Relaxed point defects in Sr2Zn3O5 (Immm)

Each is one defect in a periodic cell, named by the atoms that it adds and removes. Nearby atoms may have rearranged, and its site needn't be the most stable one. Unless it was free, the lattice is the bulk crystal's, which may come from another functional.

Sr in place of one O atom (O44Sr19Zn27, charge +2), loosely relaxed in r2SCAN:
90
Lattice="10.0835 0 0 5.0418 6.2993 9.1486 5.0418 -6.2993 9.1486" pbc="T T T"
Sr 9.986 0.04 1.676
O 7.428 0.041 1.813
O 2.351 0.058 1.973
O 10.105 -1.787 3.751
Zn 3.252 0.001 3.776
Zn 6.837 -0.017 3.791
O 10.07 1.914 3.779
O 3.363 -2.069 3.942
O 6.792 -2.099 3.954
O 3.426 2.076 3.977
O 6.763 2.064 4.007
Zn 10.141 0.06 4.43
O 5.075 -0.043 4.886
Zn 8.473 -2.081 5.125
Zn 11.793 -2.068 5.135
Zn 5.039 -2.036 5.118
O 8.357 -0.006 5.188
O 11.88 0.05 5.22
Zn 5.071 2.009 5.183
Zn 8.424 2.077 5.204
Zn 11.882 2.096 5.229
Sr 6.798 -3.852 7.13
O 11.722 -2.046 7.115
Sr 6.75 -0.073 7.136
Sr 10.153 -4.07 7.217
Sr 13.429 -3.992 7.209
O 5.049 -2.076 7.233
O 8.46 -2.07 7.157
Sr 13.47 0.019 7.201
O 4.995 2.014 7.171
O 8.576 2.053 7.19
O 11.79 2.055 7.216
Sr 10.101 0.028 7.333
Sr 6.831 3.866 7.28
Sr 13.529 3.991 7.278
Sr 10.152 4.059 7.297
Zn 8.534 -2.101 9.143
Zn 11.753 -1.997 9.126
Zn 11.895 6.214 9.101
Zn 8.162 -6.203 9.196
O 5.176 -4.475 9.191
O 8.528 -4.204 9.162
O 11.811 -3.969 9.179
Zn 15.123 -2.012 9.17
O 8.448 -0.159 9.188
O 15.055 -0.09 9.202
O 11.795 -0.034 9.18
Zn 5.574 1.784 9.154
Zn 8.015 1.804 9.154
Zn 11.79 2 9.151
O 11.86 4.072 9.188
O 8.629 4.531 9.183
O 5.162 4.71 9.18
Sr 6.885 3.858 11.026
Sr 10.135 3.999 11.049
Sr 10.156 -4.03 11.109
Sr 6.878 -3.842 11.14
Sr 13.31 -3.778 11.137
O 8.528 -2.086 11.144
O 15.157 -2.079 11.129
Sr 10.1 0.002 11.15
O 11.785 1.984 11.124
O 8.611 2.052 11.115
Sr 13.402 3.776 11.084
O 11.739 -1.994 11.21
Sr 6.772 -0.062 11.194
Sr 13.455 0.013 11.17
O 15.094 2.015 11.192
Zn 15.148 1.94 13.135
Zn 8.438 2.063 13.106
Zn 11.747 2.07 13.125
Zn 8.471 -2.076 13.162
Zn 11.736 -2.051 13.19
Zn 15.125 -2.047 13.176
O 8.312 -0.009 13.215
O 11.698 0.031 13.319
O 15.061 -0.051 13.454
O 16.818 -2.195 14.236
O 16.803 2.168 14.21
O 10.114 -2.158 14.321
O 13.456 -2.151 14.303
O 13.493 2.149 14.263
O 10.1 2.21 14.274
Zn 10.01 0.006 14.388
Zn 13.291 -0.014 14.555
Zn 16.867 -0.024 14.583
O 9.049 0.03 16.053
O 12.338 0.051 16.408
O 16.263 0.024 16.471
Zn 10.496 0.068 17.263

Sr in place of one O atom (O44Sr19Zn27, charge +4), loosely relaxed in r2SCAN:
90
Lattice="10.0835 0 0 5.0418 6.2993 9.1486 5.0418 -6.2993 9.1486" pbc="T T T"
O 3.335 0 1.859
O 6.69 0 1.945
O 10.078 0 1.864
Zn 3.322 0.001 3.816
Zn 6.719 -0.001 3.839
Zn 10.12 0 3.816
O 6.723 -2.225 3.941
O 6.724 2.227 3.941
O 3.372 -2.067 4.061
O 10.08 -2.07 4.067
O 3.373 2.069 4.058
O 10.077 2.07 4.065
O 5.099 0.001 4.925
O 8.341 -0.001 4.913
O 11.762 0.002 5.036
Zn 5.087 -2.145 5.168
Zn 8.357 -2.142 5.166
Zn 11.768 -2.066 5.231
Zn 5.087 2.144 5.169
Zn 8.357 2.142 5.165
Zn 11.767 2.067 5.227
Sr 9.884 0.002 6.775
Sr 13.635 0.001 6.782
Sr 6.714 0.001 7.047
Sr 10.037 -4.269 7.153
Sr 13.505 -4.274 7.157
O 5.091 -1.999 7.156
O 8.328 -1.987 7.157
O 5.093 1.998 7.158
O 8.325 1.986 7.154
Sr 10.038 4.273 7.155
Sr 13.503 4.273 7.155
Sr 6.727 -4.048 7.26
Sr 6.731 4.049 7.262
O 11.753 -1.789 7.424
O 11.755 1.789 7.426
Zn 8.385 -6.288 9.143
O 11.804 -4.39 9.145
O 15.059 -4.057 9.146
O 8.515 -4.047 9.145
Zn 11.768 -2.593 9.146
Zn 8.619 -2.01 9.146
Zn 14.92 -2.018 9.146
O 9.213 0.002 9.145
Sr 11.753 0.001 9.145
O 14.324 -0.002 9.146
Zn 8.62 2.012 9.146
Zn 14.922 2.017 9.146
Zn 11.765 2.593 9.147
O 8.516 4.046 9.143
O 15.061 4.06 9.145
O 11.806 4.391 9.147
Zn 5.067 6.289 9.143
O 11.753 -1.789 10.866
O 11.754 1.79 10.868
Sr 6.729 -4.049 11.026
Sr 6.731 4.05 11.027
Sr 10.038 -4.275 11.139
Sr 13.505 -4.273 11.134
O 8.331 -1.989 11.134
O 15.185 -1.994 11.135
O 8.332 1.991 11.135
O 15.182 1.996 11.132
Sr 10.035 4.278 11.136
Sr 13.506 4.271 11.135
Sr 6.723 -0.001 11.244
Sr 9.882 0 11.516
Sr 13.632 -0.002 11.508
Zn 8.356 -2.142 13.123
Zn 11.76 -2.067 13.062
Zn 15.17 -2.142 13.126
Zn 8.355 2.142 13.122
Zn 11.759 2.068 13.056
Zn 15.171 2.143 13.125
O 11.767 -0.002 13.254
O 8.343 -0.001 13.377
O 15.188 0.002 13.367
O 10.074 -2.07 14.226
O 13.454 -2.067 14.231
O 10.075 2.069 14.221
O 13.452 2.069 14.228
O 16.808 -2.227 14.351
O 16.808 2.227 14.35
Zn 10.123 0 14.472
Zn 13.413 0.001 14.472
Zn 16.806 0.002 14.454
O 16.774 0.001 16.347
O 10.08 0.001 16.423
O 13.423 0.002 16.428
Zn 16.804 0 18.295

Sr in place of one O atom (O44Sr19Zn27, charge +3, atomic moments summing to 0.6 μB), loosely relaxed in r2SCAN:
90
Lattice="10.0835 0 0 5.0418 6.2993 9.1486 5.0418 -6.2993 9.1486" pbc="T T T"
Sr 9.966 0.035 1.669
O 7.421 0.033 1.823
O 2.351 0.05 1.979
O 10.103 -1.813 3.752
Zn 3.243 0.007 3.79
Zn 6.829 -0.007 3.816
O 10.07 1.91 3.804
O 3.368 -2.075 3.936
O 6.778 -2.078 3.971
O 3.415 2.082 4.003
O 6.757 2.058 4.024
Zn 10.139 0.038 4.422
O 5.059 -0.027 4.938
Zn 8.47 -2.082 5.132
Zn 11.799 -2.082 5.144
Zn 5.032 -2.036 5.124
O 8.364 -0.001 5.215
O 11.876 0.034 5.23
Zn 5.067 2.018 5.2
Zn 8.422 2.075 5.207
Zn 11.841 2.096 5.218
Sr 6.808 -3.864 7.128
O 11.723 -2.057 7.12
Sr 10.158 -4.082 7.223
Sr 13.43 -4.014 7.217
O 5.042 -2.089 7.246
O 8.461 -2.074 7.172
Sr 6.75 -0.065 7.156
Sr 13.469 0.004 7.19
O 5.04 2.048 7.242
O 8.519 2.06 7.235
O 11.767 2.058 7.211
Sr 10.113 -0.001 7.327
Sr 6.838 3.886 7.265
Sr 13.513 4.01 7.272
Sr 10.156 4.077 7.291
Zn 8.523 -2.094 9.146
Zn 11.761 -2.014 9.128
Zn 11.785 2.003 9.147
Zn 11.891 6.221 9.109
Zn 8.164 -6.219 9.197
O 5.194 -4.503 9.191
O 8.536 -4.225 9.166
O 11.813 -3.985 9.184
Zn 15.132 -2.009 9.17
O 8.408 -0.123 9.187
O 15.12 -0.07 9.204
O 11.807 -0.041 9.18
Zn 5.392 1.84 9.169
Zn 8.21 1.856 9.156
O 11.852 4.079 9.189
O 8.61 4.486 9.181
O 5.189 4.682 9.182
Sr 6.883 3.886 11.036
Sr 10.15 -4.037 11.106
Sr 6.875 -3.854 11.142
Sr 13.312 -3.797 11.146
O 8.526 -2.083 11.13
O 15.146 -2.085 11.114
O 11.774 1.994 11.124
O 15.132 2.046 11.123
O 8.559 2.062 11.076
Sr 13.388 3.807 11.099
Sr 10.136 4.016 11.051
O 11.741 -1.999 11.208
Sr 6.77 -0.063 11.186
Sr 10.106 -0.012 11.157
Sr 13.446 -0.002 11.169
Zn 15.155 1.971 13.105
Zn 8.442 2.064 13.102
Zn 11.747 2.071 13.126
Zn 8.478 -2.082 13.161
Zn 11.738 -2.06 13.187
Zn 15.124 -2.044 13.16
O 8.32 -0.007 13.201
O 11.699 0.022 13.309
O 15.051 -0.036 13.401
O 16.814 -2.178 14.219
O 13.502 2.156 14.228
O 16.806 2.157 14.184
O 10.122 -2.174 14.331
O 13.469 -2.157 14.303
O 10.101 2.206 14.258
Zn 10.015 0.006 14.38
Zn 13.299 -0.008 14.531
Zn 16.848 -0.022 14.553
O 9.079 0.02 16.049
O 12.367 0.044 16.395
O 16.286 0.019 16.458
Zn 10.517 0.06 17.271

Zn in place of one O atom (O44Sr18Zn28, charge +2), loosely relaxed in r2SCAN:
90
Lattice="10.0835 0 0 5.0418 6.2993 9.1486 5.0418 -6.2993 9.1486" pbc="T T T"
Zn 6.87 0.004 0.045
Zn 9.51 0.147 1.84
O 3.611 -0.013 1.934
O 7.506 0.025 1.906
Zn 3.362 -0.007 3.92
Zn 6.838 -0.006 3.881
O 6.716 -2.055 4.033
Zn 10.151 -0.075 4.022
O 6.689 2.049 4.003
O 10.089 2.174 4.002
O 10.116 -2.186 4.124
O 3.328 -2.083 4.079
O 3.323 2.076 4.051
O 5.048 -0.029 5.129
O 8.439 0 5.148
Zn 5.048 -2.077 5.237
Zn 8.417 -2.105 5.231
O 11.754 0.004 5.161
Zn 5.035 2.062 5.189
Zn 8.437 2.09 5.171
Zn 11.744 2.104 5.211
Zn 11.789 -2.126 5.276
Sr 6.819 -4.207 7.132
Sr 6.728 0.05 7.144
Sr 6.801 4.125 7.083
Sr 13.431 4.108 7.144
Sr 10.118 -4.204 7.23
O 8.552 -2.115 7.212
O 11.945 -2.123 7.237
Sr 10.045 0.026 7.198
Sr 13.392 0.05 7.176
O 8.51 2.126 7.17
O 11.859 2.137 7.199
O 5.154 2.161 7.201
Sr 10.107 4.21 7.224
Sr 13.477 -4.183 7.262
O 5.193 -2.244 7.325
Zn 8.345 -2.077 9.125
Zn 11.665 -2.032 9.127
Zn 5.077 -1.847 9.137
O 8.269 0.034 9.131
O 11.655 0.041 9.118
O 15.02 0.093 9.116
Zn 5.064 2.091 9.128
Zn 8.347 2.108 9.124
Zn 11.676 2.095 9.136
O 8.235 4.185 9.143
Zn 8.404 6.282 9.143
O 8.226 -4.21 9.155
O 11.605 -4.182 9.223
O 11.619 4.19 9.225
O 14.995 4.245 9.227
O 14.848 -4.794 9.49
O 15.132 -2.09 10.996
Sr 6.719 -4.084 11.121
Sr 9.967 -4.127 11.087
O 8.368 -2.086 11.071
O 11.652 -1.969 11.081
Sr 10.015 0.029 11.077
Sr 6.711 0.052 11.129
Sr 13.377 0.053 11.115
O 11.714 2.037 11.108
O 8.399 2.111 11.102
O 15.153 2.091 11.083
Sr 6.728 4.083 11.15
Sr 9.997 4.122 11.117
Sr 13.238 -3.756 11.165
Sr 13.331 3.864 11.168
Zn 8.369 -2.093 13.059
Zn 15.134 -2.051 13.09
Zn 11.668 -2.04 13.078
Zn 8.379 2.112 13.106
Zn 11.699 2.077 13.101
Zn 15.147 2.058 13.124
O 8.396 0.009 13.182
O 11.757 0.015 13.203
O 15.13 -0.01 13.204
O 13.385 -2.116 14.145
O 10.025 -2.149 14.196
O 16.795 -2.076 14.246
O 13.401 2.102 14.203
O 10.045 2.169 14.247
Zn 10.055 0.002 14.283
O 16.81 2.056 14.304
Zn 13.444 -0.004 14.376
Zn 16.85 -0.004 14.429
O 10.494 0.001 16.137
O 13.71 -0.005 16.345
O 17.134 -0.022 16.411
Zn 10.171 -0.231 17.927

Zn in place of one O atom (O44Sr18Zn28, charge +4), loosely relaxed in r2SCAN:
90
Lattice="10.0835 0 0 5.0418 6.2993 9.1486 5.0418 -6.2993 9.1486" pbc="T T T"
Zn 6.723 0.001 0.039
Zn 9.162 -0.002 1.437
O 3.457 -0.004 1.977
O 7.441 0.001 2.109
O 10.071 -1.92 3.897
O 10.069 1.922 3.896
Zn 3.372 -0.001 3.973
Zn 6.749 0 4.005
O 3.351 -2.068 4.101
O 6.654 -2.074 4.086
Zn 10.062 0.001 4.139
O 3.353 2.067 4.103
O 6.652 2.073 4.087
Zn 8.427 -2.076 5.193
O 5.021 -0.002 5.248
O 8.362 0 5.248
O 11.744 0.001 5.234
Zn 8.426 2.076 5.191
Zn 5.012 -2.105 5.279
Zn 11.788 -2.1 5.264
Zn 5.012 2.102 5.282
Zn 11.791 2.097 5.267
Sr 6.909 -4.159 6.977
Sr 6.909 4.158 6.975
Sr 10.179 -4.248 7.199
O 8.591 -2.168 7.19
Sr 6.708 0.003 7.187
Sr 10.015 0.002 7.244
Sr 13.356 -0.004 7.215
O 8.591 2.172 7.185
Sr 10.179 4.25 7.201
Sr 13.537 -4.284 7.283
O 5.21 -2.343 7.343
O 11.953 -2.231 7.256
O 11.952 2.229 7.262
O 5.206 2.343 7.344
Sr 13.537 4.287 7.279
O 8.2 -4.285 9.112
Zn 8.353 -2.121 9.108
Zn 11.68 -2.056 9.125
O 8.269 0.002 9.122
O 11.656 -0.003 9.106
O 15.022 0 9.097
Zn 11.682 2.047 9.127
Zn 8.351 2.119 9.104
O 8.196 4.282 9.112
Zn 5.089 -1.944 9.152
Zn 5.089 1.945 9.153
O 11.626 -4.356 9.262
O 11.628 4.36 9.259
O 14.995 -4.812 9.68
O 14.991 4.81 9.673
O 15.133 -2.11 11.021
O 11.638 -2.028 11.049
Sr 10.001 -0.002 11.05
O 11.642 2.024 11.05
O 15.132 2.105 11.023
Sr 9.978 -4.176 11.125
O 8.389 -2.131 11.053
Sr 6.729 -0.002 11.111
Sr 13.363 -0.006 11.094
O 8.388 2.131 11.051
Sr 9.985 4.172 11.119
Sr 6.777 -4.086 11.171
Sr 13.266 -3.801 11.249
Sr 13.267 3.802 11.245
Sr 6.77 4.084 11.169
Zn 15.158 -2.065 13.032
Zn 15.156 2.061 13.031
Zn 8.384 -2.109 13.074
Zn 11.64 -2.073 13.054
Zn 8.384 2.108 13.071
Zn 11.641 2.072 13.055
O 8.374 -0.002 13.153
O 11.784 0 13.188
O 15.157 -0.002 13.154
O 13.439 -2.178 14.018
O 13.439 2.18 14.019
O 16.751 -2.163 14.173
O 10.026 -2.113 14.226
O 10.024 2.111 14.226
O 16.751 2.159 14.168
Zn 10.067 -0.001 14.261
Zn 13.49 0 14.287
Zn 16.836 -0.001 14.357
O 10.364 -0.001 16.163
O 13.64 0 16.235
O 17.022 0.002 16.296
Zn 10.785 -0.002 17.929
Zn 13.408 -0.002 18.267

Zn in place of one O atom (O44Sr18Zn28, charge -2), loosely relaxed in r2SCAN:
90
Lattice="10.0835 0 0 5.0418 6.2993 9.1486 5.0418 -6.2993 9.1486" pbc="T T T"
O 3.418 -0.068 1.921
O 6.734 -0.013 1.937
O 10.03 0.058 1.914
Zn 3.348 -0.026 3.864
Zn 6.73 -0.003 3.885
Zn 10.095 0.024 3.858
O 6.74 -2.131 3.993
O 6.707 2.138 3.962
O 10.075 2.103 4.04
O 3.36 -2.101 4.062
O 10.077 -2.074 4.067
O 3.356 2.08 4.053
O 5.063 0.002 4.995
O 8.389 0.012 5.009
O 11.764 -0.002 5.01
Zn 5.072 -2.109 5.175
Zn 8.374 -2.117 5.194
Zn 5.074 2.122 5.172
Zn 8.368 2.116 5.165
Zn 11.749 2.087 5.224
Zn 11.767 -2.082 5.252
Sr 9.947 0.009 6.978
Sr 13.591 0.024 6.97
O 8.304 -2.073 7.143
O 5.077 -2.047 7.133
O 5.145 2.078 7.124
O 8.374 2.066 7.126
Sr 10.008 -4.301 7.199
Sr 6.702 -4.078 7.23
Sr 13.43 -4.114 7.229
O 11.957 -1.954 7.204
O 11.611 1.979 7.173
Sr 6.738 4.079 7.221
Sr 10.102 4.113 7.224
Sr 13.505 4.255 7.203
Sr 6.725 0.009 7.25
Zn 5.186 -6.297 9.146
O 8.314 -4.268 9.147
O 15.098 -4.056 9.143
Zn 11.243 -2.36 9.144
Zn 8.83 -2.054 9.148
Zn 15.081 -2.046 9.147
O 8.402 0.089 9.146
Zn 8.446 2.06 9.148
Zn 14.705 2.064 9.146
Zn 12.273 2.298 9.149
O 5.131 4.249 9.146
O 11.774 4.248 9.144
Zn 8.262 6.281 9.149
Zn 11.765 6.282 9.146
O 11.751 -4.279 9.151
O 5.051 -0.07 9.152
Zn 11.771 -0.054 9.153
O 8.425 4.059 9.15
Sr 6.723 0.001 11.044
Sr 10.01 -4.294 11.095
Sr 6.701 -4.076 11.062
Sr 13.429 -4.116 11.063
O 11.945 -1.946 11.091
O 11.599 1.975 11.119
Sr 6.739 4.084 11.073
Sr 10.102 4.107 11.07
Sr 13.51 4.265 11.09
O 8.302 -2.07 11.153
O 15.162 -2.052 11.16
O 8.374 2.061 11.171
O 15.228 2.08 11.166
Sr 9.943 0.015 11.326
Sr 13.592 0.03 11.324
Zn 11.771 -2.08 13.045
Zn 8.372 -2.118 13.104
Zn 15.154 -2.11 13.115
Zn 8.374 2.118 13.132
Zn 11.762 2.086 13.066
Zn 15.164 2.125 13.117
O 8.383 0.008 13.293
O 11.76 0 13.288
O 15.14 -0.003 13.292
O 10.083 -2.08 14.226
O 13.448 -2.104 14.233
O 13.452 2.075 14.24
O 16.82 -2.133 14.304
O 10.084 2.102 14.252
O 16.792 2.136 14.325
Zn 10.092 0.023 14.436
Zn 13.429 -0.028 14.435
Zn 16.805 -0.003 14.408
O 13.492 -0.07 16.376
O 16.791 -0.008 16.356
O 10.018 0.054 16.38

Zn in place of one O atom (O44Sr18Zn28, charge -4), loosely relaxed in r2SCAN:
90
Lattice="10.0835 0 0 5.0418 6.2993 9.1486 5.0418 -6.2993 9.1486" pbc="T T T"
Zn 10.759 0.092 1.442
O 6.696 -0.016 1.919
O 3.657 0.03 1.951
Zn 10.124 -0.014 3.748
Zn 3.31 -0.009 3.848
Zn 6.766 -0.02 3.855
O 6.739 -2.116 4.01
O 3.329 2.112 4.029
O 6.743 2.111 4.001
O 10.068 2.214 4.022
O 10.063 -2.18 4.077
O 3.323 -2.105 4.05
O 5.06 -0.015 4.987
O 8.462 0.016 4.962
O 11.734 -0.01 5.053
Zn 5.051 2.053 5.139
Zn 5.058 -2.074 5.172
Zn 8.391 -2.096 5.202
Zn 11.731 -2.092 5.223
Zn 8.414 2.109 5.183
Zn 11.714 2.073 5.173
O 4.993 -2.045 7.128
O 8.318 -2.006 7.122
Sr 10.052 0.044 7.131
O 4.917 2.009 7.072
O 11.746 2.003 7.139
O 8.512 2.055 7.111
Sr 13.459 -4.077 7.234
O 11.763 -2.05 7.192
Sr 6.706 -0.009 7.152
Sr 13.43 0.009 7.15
Sr 13.347 3.902 7.17
Sr 6.662 4.175 7.245
Sr 10.052 -4.297 7.294
Sr 6.706 -4.214 7.348
Sr 10.001 4.234 7.316
Zn 14.565 6.008 8.749
O 11.779 -4.076 9.148
Zn 8.553 -2.002 9.116
Zn 11.703 -2.047 9.15
O 8.497 -0.073 9.137
O 15.011 -0.054 9.125
O 11.73 0.025 9.147
Zn 5.488 1.998 9.089
Zn 7.957 2.038 9.079
O 11.712 3.977 9.138
O 14.976 3.985 9.13
Zn 12.22 -6.26 9.158
O 8.466 -3.918 9.195
Zn 15.08 -1.966 9.16
Zn 11.707 2.02 9.15
O 8.393 4.126 9.19
O 15.162 -3.865 9.263
Zn 7.832 6.143 9.307
Sr 10.134 -4.286 11.045
Sr 10.077 4.225 11.033
Sr 13.448 -4.071 11.078
Sr 6.862 -3.723 11.134
O 11.867 -2.049 11.109
Sr 13.473 0.044 11.141
Sr 6.76 0.052 11.128
Sr 10.096 0.058 11.106
Sr 6.774 3.779 11.136
Sr 13.407 4.009 11.053
O 8.481 -1.94 11.203
O 15.212 -1.906 11.226
O 8.544 2.029 11.204
O 11.822 2.034 11.154
O 15.074 1.992 11.245
Zn 8.437 -2.061 13.141
Zn 11.767 -2.091 13.078
Zn 11.76 2.097 13.124
Zn 15.111 -2.019 13.182
O 11.757 -0.003 13.207
Zn 8.435 2.096 13.152
Zn 15.08 2.053 13.203
O 8.363 0.021 13.297
O 15.099 0.017 13.408
O 10.102 -2.137 14.238
O 13.388 -2.067 14.308
O 16.834 -2.111 14.293
Zn 10.079 -0.001 14.307
O 10.098 2.139 14.279
O 16.828 2.112 14.326
O 13.385 2.077 14.353
Zn 13.365 0.002 14.499
Zn 16.816 -0.005 14.488
O 10.207 0.017 16.184
O 16.627 -0.02 16.42
O 13.405 0.023 16.48

Zn in place of one O atom (O44Sr18Zn28, charge +3, atomic moments summing to 0.7 μB), loosely relaxed in r2SCAN:
90
Lattice="10.0835 0 0 5.0418 6.2993 9.1486 5.0418 -6.2993 9.1486" pbc="T T T"
Zn 6.811 -0.003 0.071
Zn 9.43 -0.002 1.683
O 3.557 -0.002 1.951
O 7.512 -0.003 1.997
Zn 3.371 -0.001 3.944
Zn 6.805 0 3.928
O 10.095 -2.063 4.004
Zn 10.109 -0.001 4.036
O 10.094 2.062 4.004
O 3.336 -2.071 4.083
O 6.668 -2.049 4.056
O 6.668 2.049 4.054
O 3.335 2.069 4.081
Zn 8.431 -2.078 5.198
O 5.024 0 5.214
O 8.411 -0.001 5.181
O 11.741 -0.002 5.19
Zn 8.43 2.078 5.197
Zn 5.014 -2.084 5.253
Zn 11.779 -2.115 5.26
Zn 5.013 2.084 5.251
Zn 11.779 2.113 5.258
Sr 6.876 -4.166 7.015
Sr 6.876 4.163 7.016
Sr 10.158 -4.25 7.221
O 11.931 -2.197 7.246
O 8.556 -2.148 7.188
Sr 6.719 0.002 7.159
Sr 10.029 0.002 7.214
Sr 13.364 0.002 7.192
O 8.551 2.147 7.188
O 11.927 2.196 7.244
Sr 10.159 4.248 7.219
Sr 13.507 -4.26 7.271
O 5.188 -2.306 7.324
O 5.184 2.304 7.326
Sr 13.506 4.261 7.27
O 8.198 -4.247 9.121
Zn 8.341 -2.109 9.111
Zn 11.677 -2.065 9.13
O 8.265 0 9.12
O 11.658 0.002 9.107
O 15.02 0 9.098
Zn 8.34 2.108 9.112
Zn 11.677 2.068 9.13
O 8.2 4.242 9.121
Zn 5.082 -1.946 9.151
Zn 5.082 1.947 9.154
O 11.616 -4.295 9.254
O 11.617 4.288 9.254
O 14.931 -4.745 9.587
O 14.933 4.745 9.585
O 15.13 -2.106 11.027
Sr 10.003 0 11.047
O 15.132 2.104 11.03
Sr 9.961 -4.145 11.107
O 8.378 -2.114 11.064
O 11.657 -2.022 11.065
Sr 6.718 -0.001 11.125
Sr 13.37 -0.001 11.104
O 11.659 2.022 11.067
O 8.379 2.113 11.065
Sr 9.962 4.143 11.108
Sr 6.746 -4.089 11.151
Sr 13.267 -3.82 11.21
Sr 13.272 3.819 11.212
Sr 6.747 4.087 11.152
Zn 8.375 -2.105 13.074
Zn 11.664 -2.077 13.061
Zn 15.143 -2.08 13.073
Zn 8.375 2.105 13.075
Zn 11.665 2.076 13.062
Zn 15.143 2.078 13.076
O 8.387 -0.001 13.162
O 11.781 -0.002 13.179
O 15.144 -0.001 13.171
O 13.414 -2.149 14.087
O 13.414 2.149 14.088
O 10.034 -2.144 14.212
O 16.779 -2.107 14.218
Zn 10.074 -0.001 14.233
O 10.035 2.142 14.213
O 16.779 2.107 14.22
Zn 13.478 -0.002 14.314
Zn 16.841 -0.001 14.387
O 10.371 -0.003 16.114
O 13.632 -0.001 16.28
O 17.027 -0.001 16.352
Zn 10.61 0.001 17.909
Zn 13.405 -0.002 18.278

Zn in place of one O atom (O44Sr18Zn28, charge -1, atomic moments summing to 0.6 μB), relaxed in r2SCAN:
90
Lattice="10.0835 0 0 5.0418 6.2993 9.1486 5.0418 -6.2993 9.1486" pbc="T T T"
O 3.357 -0.136 1.947
O 6.682 -0.095 1.937
O 10.012 0.005 1.895
Zn 3.335 -0.039 3.885
Zn 6.755 -0.018 3.878
Zn 10.085 0.017 3.859
O 6.707 2.188 3.855
O 3.36 2.078 3.997
O 10.082 2.097 3.979
O 6.744 -2.114 4.084
O 10.09 -2.062 4.145
O 3.359 -2.096 4.166
O 5.082 0.048 4.969
O 11.751 0.004 5.043
O 8.388 0.052 5.021
Zn 8.363 2.145 5.109
Zn 11.758 2.106 5.146
Zn 5.096 2.155 5.109
Zn 5.076 -2.083 5.231
Zn 8.398 -2.098 5.255
Zn 11.773 -2.042 5.369
Sr 13.617 0.139 6.941
Sr 9.98 0.135 7.018
O 5.102 2.127 7.081
O 8.381 2.126 7.086
O 11.708 2.059 7.103
Sr 9.961 -4.454 7.194
O 5.102 -2 7.183
O 8.292 -2.04 7.201
Sr 6.747 0.032 7.236
Sr 6.714 4.125 7.176
Sr 10.096 4.107 7.185
Sr 13.454 4.16 7.172
Sr 6.701 -4.076 7.272
Sr 13.447 -4.125 7.256
O 12.059 -1.813 7.394
O 8.321 -4.403 9.148
O 15.087 -4.063 9.146
Zn 11.15 -2.601 9.147
Zn 8.856 -1.987 9.148
Zn 11.889 -0.434 9.144
O 8.433 0.186 9.144
Zn 8.407 2.129 9.147
Zn 12.088 2.062 9.146
Zn 14.845 2.097 9.147
O 8.409 4.096 9.148
O 11.789 4.121 9.143
O 5.082 4.157 9.148
Zn 8.279 6.196 9.147
Zn 11.781 6.163 9.147
Zn 5.051 6.258 9.145
O 11.766 -4.405 9.151
Zn 15.074 -1.987 9.15
O 5.063 0.05 9.15
O 12.048 -1.814 10.902
Sr 6.702 -4.073 11.022
Sr 13.447 -4.122 11.04
Sr 9.965 -4.452 11.1
O 8.287 -2.038 11.093
O 15.186 -2.004 11.116
Sr 6.745 0.028 11.06
Sr 6.716 4.128 11.121
Sr 10.097 4.105 11.106
Sr 13.454 4.164 11.12
O 8.383 2.124 11.209
O 11.702 2.063 11.19
O 15.184 2.128 11.213
Sr 9.976 0.142 11.281
Sr 13.612 0.141 11.352
Zn 11.775 -2.045 12.927
Zn 8.395 -2.095 13.039
Zn 15.158 -2.085 13.066
Zn 11.755 2.11 13.148
O 11.739 0.005 13.249
Zn 8.362 2.144 13.187
Zn 15.182 2.153 13.182
O 8.379 0.049 13.28
O 15.154 0.043 13.321
O 10.093 -2.065 14.148
O 13.441 -2.098 14.129
O 16.826 -2.118 14.215
O 10.083 2.099 14.317
O 13.447 2.074 14.293
Zn 10.077 0.016 14.435
Zn 13.401 -0.04 14.409
Zn 16.824 -0.019 14.416
O 16.789 2.19 14.439
O 13.432 -0.137 16.346
O 16.75 -0.092 16.358
O 10.006 0.002 16.396
